Relaxed structures from a DFT study of Sb on Ga's site at the intrinsic stacking fault on (111) in GaN (F-43m)

They can include metastable forms and reference structures, such as a clean host or a free molecule. Learned potentials proposed many of the starting structures, and made any amorphous part.

A guest at one site (Ga95N96Sb), relaxed in r2SCAN:
192
Lattice="9.543 -5.5097 0 0 11.0193 0 0 0 20.7713" pbc="T T T"
Ga 9.539 -5.506 -0.001
Ga 7.951 -2.754 0.003
Ga 3.18 0.003 -0.001
Ga 9.541 0.002 0.001
Ga 1.588 2.758 0.003
Ga 4.768 2.756 0.003
Ga 3.178 5.512 0.001
Ga 1.588 8.271 0
N 7.949 -2.759 1.95
N 3.179 -0.002 1.945
N 6.364 -0.004 1.945
N 9.541 -0.007 1.947
N 1.588 2.752 1.949
N 4.77 2.75 1.95
N 7.954 2.752 1.938
N 3.178 5.503 1.947
N 6.355 5.506 1.945
N 9.539 5.508 1.945
N 1.588 8.263 1.945
N 4.765 8.262 1.938
Ga 9.541 -3.677 2.591
Ga 4.771 -0.922 2.585
Ga 7.951 -0.924 2.596
Ga 3.178 1.833 2.591
Ga 6.367 1.834 2.584
Ga 9.542 1.83 2.585
Ga 1.588 4.586 2.596
Ga 4.768 4.585 2.596
Ga 7.948 4.587 2.585
Ga 3.177 7.339 2.585
Ga 6.352 7.344 2.584
Ga 1.588 10.099 2.585
N 9.541 -3.683 4.539
N 4.77 -0.925 4.53
N 7.95 -0.931 4.545
N 3.178 1.827 4.539
N 6.376 1.834 4.526
N 1.588 4.578 4.546
N 4.768 4.578 4.545
N 7.949 4.585 4.53
N 0 7.328 4.528
N 3.175 7.328 4.528
N 6.343 7.344 4.526
N 1.588 10.091 4.531
Ga 6.354 -1.845 5.187
Ga 9.54 -1.849 5.192
Ga 1.588 0.904 5.18
Ga 4.786 0.919 5.157
Ga 7.956 0.907 5.186
Ga 3.179 3.66 5.192
Ga 6.364 3.665 5.187
Ga 9.54 3.653 5.161
Ga 1.588 6.416 5.186
Ga 4.763 6.417 5.186
Ga 7.932 6.428 5.157
Ga 3.179 9.162 5.161
N 6.354 -1.846 7.137
N 1.588 0.881 7.14
N 4.806 0.928 7.09
N 7.961 0.9 7.133
N 9.537 3.637 7.1
N 0.002 3.651 7.146
N 3.174 3.651 7.146
N 6.365 3.663 7.137
N 1.588 6.412 7.136
N 4.758 6.41 7.133
N 7.913 6.438 7.09
N 3.181 9.147 7.1
Ga 3.239 -0.032 7.696
Ga 9.48 5.478 7.696
Ga 7.943 -2.766 7.782
Ga 6.369 -0.01 7.784
Ga 1.588 2.721 7.774
Ga 4.775 2.743 7.783
Ga 7.951 2.736 7.785
Ga 0.004 5.493 7.789
Ga 3.172 5.493 7.789
Ga 6.35 5.499 7.784
Ga 4.767 8.246 7.785
Ga 1.588 8.256 7.771
N 3.457 -0.092 9.583
N 9.262 5.418 9.584
N 7.947 -2.764 9.737
N 6.428 -0.019 9.732
N 4.772 2.746 9.737
N 7.936 2.713 9.735
N 0.021 5.486 9.739
N 3.155 5.486 9.739
N 6.291 5.49 9.732
N 4.783 8.222 9.735
N 1.588 8.271 9.726
N 1.588 2.709 9.75
Ga 3.213 -1.855 10.369
Ga 6.357 -1.845 10.379
Ga 9.53 -1.849 10.404
Ga 4.865 0.914 10.376
Ga 7.982 0.896 10.392
Ga 3.189 3.661 10.404
Ga 6.362 3.665 10.379
Ga 9.506 3.654 10.369
Ga 1.588 6.43 10.385
Ga 4.737 6.406 10.392
Ga 7.854 6.424 10.376
Sb 1.588 0.696 10.451
N 7.945 -4.585 12.332
N 3.186 -1.807 12.331
N 6.363 -1.829 12.331
N 9.541 -1.815 12.35
N 4.774 0.925 12.332
N 7.955 0.932 12.341
N 3.177 3.695 12.35
N 6.356 3.681 12.331
N 9.533 3.703 12.331
N 4.764 6.441 12.341
N 1.588 6.452 12.335
N 1.588 1.005 12.624
Ga 4.772 -2.74 12.982
Ga 7.951 -2.747 12.984
Ga 3.203 0.014 13.05
Ga 6.367 0.006 12.984
Ga 4.768 2.763 12.984
Ga 7.947 2.77 12.982
Ga 0 5.535 12.991
Ga 3.176 5.535 12.991
Ga 6.351 5.515 12.984
Ga 9.516 5.523 13.05
Ga 1.588 8.295 12.971
Ga 1.588 2.841 13.08
N 4.774 -2.742 14.933
N 7.953 -2.746 14.934
N 6.365 0.008 14.933
N 4.765 2.764 14.934
N 7.945 2.768 14.933
N 0 5.532 14.94
N 3.176 5.532 14.94
N 6.354 5.517 14.933
N 1.588 8.287 14.925
N 3.198 0.006 14.984
N 1.588 2.809 15.014
N 9.521 5.515 14.984
Ga 6.361 -3.665 15.58
Ga 9.541 -3.655 15.603
Ga 1.588 -0.904 15.597
Ga 4.785 -0.914 15.602
Ga 7.957 -0.907 15.581
Ga 6.357 1.845 15.58
Ga 3.178 1.854 15.603
Ga 9.54 1.859 15.579
Ga 1.588 4.636 15.623
Ga 4.762 4.602 15.581
Ga 7.933 4.596 15.602
Ga 3.179 7.369 15.579
N 6.36 -3.667 17.528
N 9.538 -3.664 17.548
N 1.588 -0.909 17.541
N 4.778 -0.914 17.545
N 7.954 -0.911 17.529
N 3.181 1.846 17.548
N 6.359 1.842 17.528
N 9.541 1.851 17.528
N 4.765 4.598 17.529
N 7.941 4.596 17.545
N 3.178 7.36 17.528
N 1.588 4.616 17.561
Ga 7.947 -4.585 18.183
Ga 3.181 -1.826 18.18
Ga 6.367 -1.833 18.181
Ga 9.541 -1.826 18.186
Ga 1.588 0.927 18.185
Ga 4.772 0.924 18.183
Ga 7.952 0.926 18.172
Ga 3.177 3.683 18.186
Ga 6.352 3.677 18.181
Ga 9.538 3.684 18.18
Ga 1.588 6.45 18.188
Ga 4.767 6.436 18.172
N 3.179 -1.832 20.125
N 6.363 -1.836 20.126
N 9.54 -1.834 20.132
N 1.588 0.922 20.131
N 4.772 0.92 20.129
N 7.952 0.92 20.12
N 3.179 3.676 20.132
N 6.356 3.673 20.126
N 9.54 3.678 20.125
N 1.588 6.436 20.133
N 4.767 6.43 20.12
N 7.947 6.43 20.129
Ga 4.768 -2.753 20.765
Ga 6.363 0 20.769
Ga 7.95 2.757 20.765
Ga 6.356 5.51 20.769

A guest at one site (Ga95N96Sb), relaxed in r2SCAN:
192
Lattice="9.543 -5.5097 0 0 11.0193 0 0 0 20.7713" pbc="T T T"
Ga 7.951 -2.755 0.006
Ga 3.178 -0.002 0.002
Ga 9.539 0.004 0.001
Ga 1.586 2.755 0.002
Ga 4.764 2.752 0.003
Ga 7.949 2.755 0.003
Ga 6.359 5.509 0.003
Ga 9.539 5.509 0.005
Ga 1.588 8.266 0.006
Ga 4.772 8.262 0.001
N 4.776 -2.756 1.947
N 3.182 0.001 1.948
N 6.361 0.006 1.941
N 1.59 2.758 1.948
N 4.772 2.757 1.947
N 7.957 2.76 1.95
N 0 5.516 1.947
N 3.184 5.508 1.941
N 6.367 5.514 1.95
N 7.955 -2.751 1.952
N 0.001 0.002 1.951
N 1.594 8.267 1.952
Ga 6.366 -3.67 2.599
Ga 1.592 -0.915 2.594
Ga 4.775 -0.917 2.587
Ga 7.949 -0.91 2.586
Ga 0.002 1.839 2.594
Ga 3.181 1.838 2.588
Ga 6.366 1.842 2.587
Ga 1.592 4.596 2.587
Ga 4.777 4.595 2.587
Ga 7.956 4.595 2.599
Ga 3.185 7.342 2.586
Ga 0.003 7.351 2.599
N 6.372 -3.666 4.548
N 1.597 -0.912 4.542
N 4.776 -0.915 4.533
N 7.945 -0.902 4.529
N 0.007 1.842 4.542
N 3.189 1.843 4.533
N 6.375 1.849 4.531
N 1.595 4.596 4.533
N 4.788 4.599 4.531
N 7.963 4.599 4.549
N 3.19 7.334 4.529
N 0.01 7.354 4.548
Ga 7.962 -4.584 5.194
Ga 6.365 -1.827 5.189
Ga 9.533 -1.821 5.16
Ga 1.602 0.926 5.182
Ga 4.788 0.929 5.164
Ga 7.958 0.93 5.188
Ga 3.197 3.685 5.164
Ga 6.371 3.68 5.189
Ga 1.599 6.429 5.189
Ga 4.783 6.429 5.188
Ga 0.01 9.19 5.194
Ga 3.188 9.168 5.16
N 7.972 -4.583 7.149
N 6.366 -1.826 7.14
N 9.515 -1.809 7.092
N 1.622 0.938 7.143
N 4.803 0.934 7.102
N 7.961 0.938 7.136
N 3.209 3.695 7.102
N 6.374 3.682 7.138
N 1.6 6.429 7.14
N 4.791 6.428 7.136
N 3.19 9.147 7.092
N 0.015 9.198 7.149
Ga 3.238 -0.036 7.699
Ga 1.586 2.824 7.699
Ga 4.784 -2.757 7.787
Ga 7.958 -2.743 7.785
Ga 0.028 0.018 7.777
Ga 6.376 0.012 7.787
Ga 4.778 2.76 7.773
Ga 7.962 2.77 7.792
Ga 0.003 5.524 7.787
Ga 3.197 5.518 7.787
Ga 6.378 5.513 7.792
Ga 1.602 8.265 7.785
N 3.398 -0.195 9.586
N 1.528 3.043 9.586
N 7.958 -2.747 9.739
N 6.404 0.01 9.737
N 9.524 0.07 9.734
N 4.764 2.752 9.729
N 7.96 2.789 9.742
N 3.209 5.544 9.737
N 6.394 5.502 9.742
N 4.821 8.216 9.734
N 1.599 8.268 9.739
N 0.039 0.024 9.753
Ga 7.956 -4.575 10.406
Ga 6.367 -1.83 10.382
Ga 9.497 -1.75 10.379
Ga 4.803 0.899 10.372
Ga 7.954 0.958 10.394
Ga 3.179 3.713 10.371
Ga 6.359 3.673 10.387
Ga 1.597 6.431 10.382
Ga 4.805 6.412 10.394
Ga 3.231 9.102 10.379
Ga 0.015 9.181 10.406
Sb 1.782 1.03 10.453
N 6.356 -1.843 12.334
N 9.533 -1.835 12.335
N 4.748 0.898 12.333
N 7.937 0.917 12.344
N 3.15 3.666 12.333
N 6.34 3.662 12.337
N 1.58 6.428 12.334
N 4.761 6.418 12.344
N 3.176 9.176 12.335
N 9.522 3.664 12.353
N 7.933 6.417 12.353
N 1.514 0.876 12.626
Ga 7.945 -2.759 12.987
Ga 6.35 -0.009 12.985
Ga 9.533 0.005 12.987
Ga 4.744 2.741 12.973
Ga 7.928 2.745 12.994
Ga 3.165 5.506 12.985
Ga 6.34 5.496 12.994
Ga 1.582 8.262 12.987
Ga 4.769 8.256 12.987
Ga 3.18 -0.027 13.052
Ga 1.565 2.77 13.052
Ga 9.467 5.468 13.082
N 7.945 -2.762 14.936
N 6.352 -0.01 14.935
N 9.532 0.002 14.936
N 4.751 2.744 14.928
N 7.931 2.747 14.942
N 3.166 5.509 14.935
N 6.343 5.497 14.942
N 1.579 8.264 14.936
N 4.766 8.257 14.936
N 3.184 -0.019 14.987
N 1.574 2.77 14.987
N 9.495 5.483 15.017
Ga 9.527 -3.682 15.606
Ga 4.775 -0.934 15.604
Ga 7.945 -0.923 15.582
Ga 3.167 1.83 15.599
Ga 6.341 1.826 15.582
Ga 9.529 1.838 15.584
Ga 1.577 4.604 15.604
Ga 4.75 4.581 15.582
Ga 7.913 4.57 15.625
Ga 3.172 7.345 15.582
Ga 6.355 7.336 15.584
Ga 1.574 10.094 15.606
N 4.771 -0.928 17.547
N 7.946 -0.921 17.531
N 3.172 1.833 17.544
N 6.348 1.831 17.531
N 9.534 1.837 17.532
N 1.581 4.598 17.547
N 4.758 4.585 17.531
N 3.174 7.345 17.531
N 6.356 7.34 17.532
N 9.532 -3.675 17.551
N 7.93 4.58 17.564
N 1.582 10.095 17.551
Ga 6.361 -1.844 18.183
Ga 9.535 -1.836 18.186
Ga 1.581 0.915 18.188
Ga 4.762 0.912 18.183
Ga 7.943 0.917 18.175
Ga 3.169 3.671 18.183
Ga 6.342 3.663 18.191
Ga 9.532 3.67 18.189
Ga 1.582 6.433 18.183
Ga 4.764 6.423 18.175
Ga 7.943 6.423 18.189
Ga 3.176 9.178 18.186
N 6.362 -1.839 20.129
N 9.538 -1.834 20.132
N 1.586 0.917 20.133
N 4.766 0.917 20.128
N 7.948 0.92 20.123
N 3.176 3.672 20.128
N 6.353 3.67 20.135
N 9.54 3.672 20.134
N 1.587 6.432 20.129
N 4.769 6.426 20.123
N 7.948 6.428 20.134
N 3.18 9.18 20.132
Ga 6.359 0 20.767
Ga 3.178 5.509 20.767

A guest at one site (Ga95N96Sb), relaxed in r2SCAN:
192
Lattice="9.543 -5.5097 0 0 11.0193 0 0 0 20.7713" pbc="T T T"
Ga 4.774 -2.756 0
Ga 7.959 -2.758 0
Ga 3.184 -0.002 0.003
Ga 6.364 -0.002 0
Ga 1.594 2.754 -0.001
Ga 4.772 2.754 0.003
Ga 1.592 8.265 0.003
Ga 0.002 11.016 -0.001
N 4.766 -2.751 1.947
N 7.951 -2.754 1.945
N 3.179 0.001 1.949
N 6.356 0.003 1.947
N 9.539 -0.003 1.938
N 1.59 2.757 1.945
N 4.768 2.758 1.95
N 7.947 2.753 1.945
N 3.18 5.515 1.945
N 6.362 5.515 1.938
N 9.541 5.509 1.945
N 1.586 8.266 1.95
Ga 6.357 -3.668 2.585
Ga 9.542 -3.672 2.585
Ga 1.588 -0.916 2.591
Ga 4.767 -0.916 2.596
Ga 7.946 -0.916 2.585
Ga 3.178 1.838 2.591
Ga 6.357 1.839 2.596
Ga 9.538 1.831 2.584
Ga 1.588 4.595 2.584
Ga 4.774 4.599 2.584
Ga 7.948 4.592 2.584
Ga 3.176 7.35 2.596
N 6.348 -3.661 4.528
N 9.534 -3.668 4.53
N 1.583 -0.913 4.539
N 4.76 -0.912 4.546
N 7.935 -0.912 4.528
N 3.173 1.841 4.539
N 6.351 1.842 4.545
N 9.533 1.823 4.526
N 1.585 4.595 4.53
N 4.778 4.607 4.526
N 7.946 4.594 4.53
N 3.17 7.353 4.545
Ga 7.935 -4.582 5.161
Ga 3.17 -1.83 5.191
Ga 6.352 -1.83 5.186
Ga 9.526 -1.826 5.161
Ga 1.578 0.925 5.18
Ga 4.761 0.925 5.191
Ga 7.94 0.919 5.186
Ga 3.19 3.688 5.157
Ga 6.358 3.681 5.187
Ga 9.535 3.658 5.157
Ga 1.581 6.428 5.187
Ga 4.765 6.439 5.186
N 3.165 -1.822 7.146
N 6.349 -1.829 7.136
N 9.514 -1.816 7.1
N 1.558 0.937 7.14
N 4.751 0.925 7.146
N 7.932 0.917 7.133
N 9.533 3.636 7.09
N 3.208 3.7 7.09
N 6.357 3.683 7.137
N 1.579 6.428 7.137
N 4.762 6.446 7.133
N 7.92 6.443 7.1
Ga 1.594 2.823 7.696
Ga 9.485 5.473 7.696
Ga 7.945 -2.751 7.77
Ga 4.76 -2.741 7.789
Ga 3.152 0.017 7.774
Ga 6.345 0.003 7.789
Ga 9.526 0.008 7.785
Ga 4.765 2.766 7.782
Ga 7.939 2.752 7.784
Ga 3.177 5.523 7.784
Ga 6.347 5.52 7.785
Ga 1.577 8.264 7.782
N 1.651 3.041 9.584
N 9.324 5.314 9.583
N 7.959 -2.758 9.726
N 4.763 -2.722 9.739
N 6.329 -0.009 9.739
N 9.514 0.033 9.735
N 7.902 2.705 9.732
N 4.765 2.762 9.737
N 6.318 5.519 9.735
N 3.199 5.578 9.732
N 1.581 8.267 9.737
N 3.142 0.023 9.75
Ga 6.364 -1.838 10.384
Ga 4.767 0.933 10.404
Ga 7.918 0.901 10.392
Ga 9.492 3.592 10.376
Ga 0.001 3.712 10.369
Ga 6.356 3.679 10.379
Ga 3.226 3.758 10.376
Ga 1.582 6.43 10.379
Ga 7.919 6.408 10.369
Ga 4.769 6.467 10.392
Ga 3.165 9.18 10.404
Sb 1.398 1.029 10.45
N 3.201 -1.847 12.35
N 6.383 -1.849 12.335
N 4.79 0.906 12.35
N 7.962 0.907 12.341
N 0.029 3.665 12.331
N 3.19 3.674 12.332
N 6.367 3.666 12.331
N 1.599 6.427 12.331
N 4.786 6.425 12.341
N 7.975 6.407 12.331
N 0.004 9.175 12.332
N 1.666 0.875 12.624
Ga 4.795 -2.766 12.991
Ga 7.979 -2.77 12.971
Ga 6.383 -0.015 12.991
Ga 4.778 2.75 12.984
Ga 7.954 2.745 12.984
Ga 1.615 2.769 13.05
Ga 0.014 5.505 12.982
Ga 3.19 5.514 12.984
Ga 6.373 5.5 12.982
Ga 1.598 8.261 12.984
Ga 0 10.991 13.05
Ga 3.256 -0.043 13.079
N 4.792 -2.764 14.94
N 7.972 -2.766 14.925
N 6.38 -0.013 14.94
N 4.778 2.747 14.934
N 7.957 2.746 14.933
N 0.014 5.508 14.933
N 3.191 5.51 14.933
N 6.371 5.498 14.933
N 1.6 8.263 14.933
N 3.228 -0.027 15.014
N 1.606 2.769 14.984
N 9.539 5.49 14.984
Ga 6.382 -3.685 15.579
Ga 1.606 -0.926 15.603
Ga 4.81 -0.941 15.623
Ga 7.973 -0.929 15.579
Ga 0.013 1.829 15.597
Ga 3.196 1.827 15.603
Ga 6.368 1.825 15.581
Ga 1.603 4.603 15.602
Ga 4.778 4.586 15.579
Ga 7.948 4.575 15.602
Ga 0.008 7.344 15.579
Ga 3.194 7.346 15.581
N 6.374 -3.68 17.528
N 7.965 -0.926 17.528
N 0.008 1.832 17.541
N 3.191 1.834 17.548
N 6.366 1.83 17.529
N 1.599 4.597 17.545
N 4.776 4.588 17.528
N 7.952 4.581 17.544
N 0.006 7.344 17.528
N 3.189 7.346 17.529
N 1.598 10.094 17.548
N 4.793 -0.93 17.561
Ga 3.191 -1.841 18.186
Ga 6.381 -1.847 18.188
Ga 1.599 0.914 18.185
Ga 4.78 0.912 18.186
Ga 7.959 0.913 18.172
Ga 0.011 3.67 18.18
Ga 3.188 3.673 18.183
Ga 6.362 3.665 18.18
Ga 1.598 6.432 18.181
Ga 4.78 6.426 18.172
Ga 7.961 6.42 18.18
Ga 0.004 9.177 18.183
N 7.957 -4.594 20.125
N 3.183 -1.839 20.132
N 6.369 -1.841 20.132
N 1.594 0.916 20.131
N 4.774 0.917 20.132
N 7.954 0.915 20.12
N 0.004 3.671 20.125
N 3.185 3.675 20.129
N 6.361 3.67 20.126
N 1.593 6.431 20.126
N 4.775 6.429 20.12
N 0 9.179 20.129
Ga 7.951 2.751 20.769
Ga 0.002 5.508 20.765
Ga 3.184 5.513 20.769
Ga 6.364 5.509 20.765

A guest at one site (Ga95N96Sb), relaxed in r2SCAN:
192
Lattice="9.543 -5.5097 0 0 11.0193 0 0 0 20.7713" pbc="T T T"
N 7.952 -2.753 1.932
N 4.761 -2.745 1.933
N 0.004 0.002 1.929
N 3.187 0.005 1.932
N 6.366 0.002 1.948
N 1.598 2.757 1.932
N 4.789 2.765 1.932
N 7.958 2.753 1.932
N 0.004 5.495 1.933
N 3.185 5.511 1.948
N 6.363 5.515 1.932
N 1.592 8.262 1.932
Ga 6.351 -3.663 2.561
Ga 1.597 -0.919 2.561
Ga 4.771 -0.913 2.588
Ga 7.955 -0.922 2.588
Ga 0.003 1.842 2.562
Ga 3.2 1.847 2.56
Ga 6.371 1.84 2.587
Ga 1.595 4.588 2.588
Ga 4.779 4.597 2.587
Ga 7.953 4.591 2.562
Ga 0.004 7.331 2.561
Ga 3.18 7.349 2.588
N 6.338 -3.655 4.501
N 1.596 -0.918 4.51
N 4.768 -0.91 4.54
N 7.954 -0.926 4.54
N 0.004 1.841 4.511
N 6.375 1.841 4.539
N 3.214 1.855 4.499
N 1.596 4.584 4.54
N 4.782 4.599 4.539
N 7.954 4.592 4.511
N 0.004 7.315 4.5
N 3.176 7.351 4.54
Ga 7.931 -4.575 5.099
Ga 1.621 0.935 5.097
Ga 0.004 9.154 5.098
Ga 3.179 -1.832 5.184
Ga 6.357 -1.833 5.182
Ga 4.782 0.927 5.181
Ga 7.959 0.911 5.181
Ga 0.004 3.669 5.184
Ga 3.194 3.677 5.181
Ga 6.371 3.678 5.184
Ga 1.591 6.421 5.181
Ga 4.769 6.436 5.182
N 7.842 -4.525 7.026
N 1.713 0.989 7.022
N 0.002 9.051 7.024
N 3.175 -1.83 7.139
N 6.346 -1.824 7.134
N 4.796 0.931 7.134
N 7.956 0.897 7.134
N 0.004 3.664 7.14
N 3.204 3.687 7.134
N 6.374 3.68 7.139
N 1.594 6.407 7.134
N 4.756 6.441 7.134
Ga 4.767 -2.748 7.794
Ga 7.932 -2.725 7.789
Ga 3.222 0.009 7.788
Ga 6.366 0.001 7.791
Ga 7.943 2.72 7.788
Ga 1.619 2.786 7.788
Ga 4.783 2.761 7.794
Ga 0.003 5.502 7.794
Ga 3.185 5.512 7.791
Ga 6.328 5.518 7.789
Ga 1.606 8.231 7.788
Sb 0.007 0.002 7.868
N 7.95 -2.762 9.74
N 4.767 -2.749 9.742
N 3.179 0.011 9.739
N 6.365 0.001 9.738
N 1.599 2.747 9.739
N 4.782 2.761 9.742
N 7.966 2.756 9.739
N 0.003 5.502 9.742
N 3.184 5.511 9.738
N 6.369 5.521 9.74
N 1.583 8.266 9.739
N 0.001 0.001 10.26
Ga 3.174 -1.829 10.395
Ga 6.36 -1.833 10.393
Ga 4.779 0.922 10.393
Ga 7.956 0.914 10.393
Ga 0.003 3.663 10.395
Ga 3.188 3.677 10.393
Ga 6.375 3.68 10.395
Ga 1.593 6.424 10.393
Ga 4.77 6.432 10.393
Ga 7.919 -4.569 10.494
Ga 1.628 0.94 10.493
Ga 0.003 9.143 10.493
N 3.18 -1.833 12.344
N 6.36 -1.829 12.339
N 4.782 0.921 12.339
N 7.953 0.912 12.339
N 0.003 3.67 12.344
N 3.189 3.681 12.339
N 6.369 3.677 12.345
N 1.596 6.422 12.339
N 4.766 6.431 12.339
N 7.903 -4.56 12.426
N 1.645 0.949 12.426
N 0.003 9.124 12.426
Ga 0.003 0.001 12.928
Ga 4.774 -2.753 12.984
Ga 7.945 -2.734 13.018
Ga 3.205 0 13.017
Ga 6.365 0.001 12.987
Ga 7.944 2.738 13.018
Ga 1.603 2.775 13.017
Ga 4.775 2.757 12.984
Ga 0.003 5.51 12.984
Ga 3.184 5.511 12.987
Ga 6.343 5.51 13.018
Ga 1.605 8.248 13.017
N 4.778 -2.756 14.934
N 0.003 0.001 14.916
N 6.365 0.001 14.936
N 4.771 2.754 14.934
N 0.003 5.515 14.934
N 3.184 5.511 14.936
N 7.955 -2.741 14.958
N 3.195 -0.004 14.957
N 7.945 2.75 14.957
N 1.594 2.769 14.957
N 6.354 5.505 14.958
N 1.604 8.259 14.957
Ga 6.367 -3.673 15.586
Ga 1.587 -0.913 15.574
Ga 4.781 -0.922 15.589
Ga 7.957 -0.908 15.589
Ga 0.003 1.831 15.574
Ga 3.182 1.837 15.586
Ga 6.357 1.835 15.589
Ga 1.592 4.601 15.589
Ga 4.768 4.587 15.589
Ga 7.962 4.596 15.575
Ga 0.003 7.349 15.586
Ga 3.192 7.345 15.589
N 6.364 -3.671 17.533
N 1.592 -0.916 17.525
N 4.778 -0.919 17.534
N 7.956 -0.913 17.534
N 0.003 1.836 17.525
N 3.185 1.839 17.533
N 6.362 1.836 17.534
N 1.594 4.596 17.534
N 4.771 4.591 17.534
N 7.957 4.594 17.525
N 0.003 7.347 17.533
N 3.187 7.346 17.534
Ga 7.957 -4.59 18.168
Ga 3.182 -1.834 18.167
Ga 6.367 -1.835 18.176
Ga 1.593 0.919 18.168
Ga 4.774 0.918 18.175
Ga 7.955 0.921 18.176
Ga 0.003 3.672 18.167
Ga 3.183 3.675 18.175
Ga 6.367 3.676 18.167
Ga 1.594 6.431 18.175
Ga 4.775 6.428 18.176
Ga 0.003 9.185 18.168
N 7.955 -4.589 20.116
N 3.181 -1.833 20.114
N 6.363 -1.834 20.123
N 1.595 0.92 20.116
N 4.777 0.921 20.122
N 7.956 0.917 20.123
N 0.003 3.671 20.114
N 3.186 3.676 20.122
N 6.369 3.677 20.114
N 1.594 6.427 20.123
N 4.773 6.431 20.123
N 0.003 9.183 20.116
Ga 7.955 -2.753 20.756
Ga 4.769 -2.75 20.758
Ga 0.003 0.002 20.753
Ga 3.185 0.002 20.756
Ga 6.365 0.002 20.768
Ga 1.595 2.757 20.756
Ga 4.781 2.76 20.758
Ga 7.956 2.755 20.756
Ga 0.003 5.504 20.758
Ga 3.184 5.511 20.768
Ga 6.365 5.512 20.756
Ga 1.594 8.265 20.756
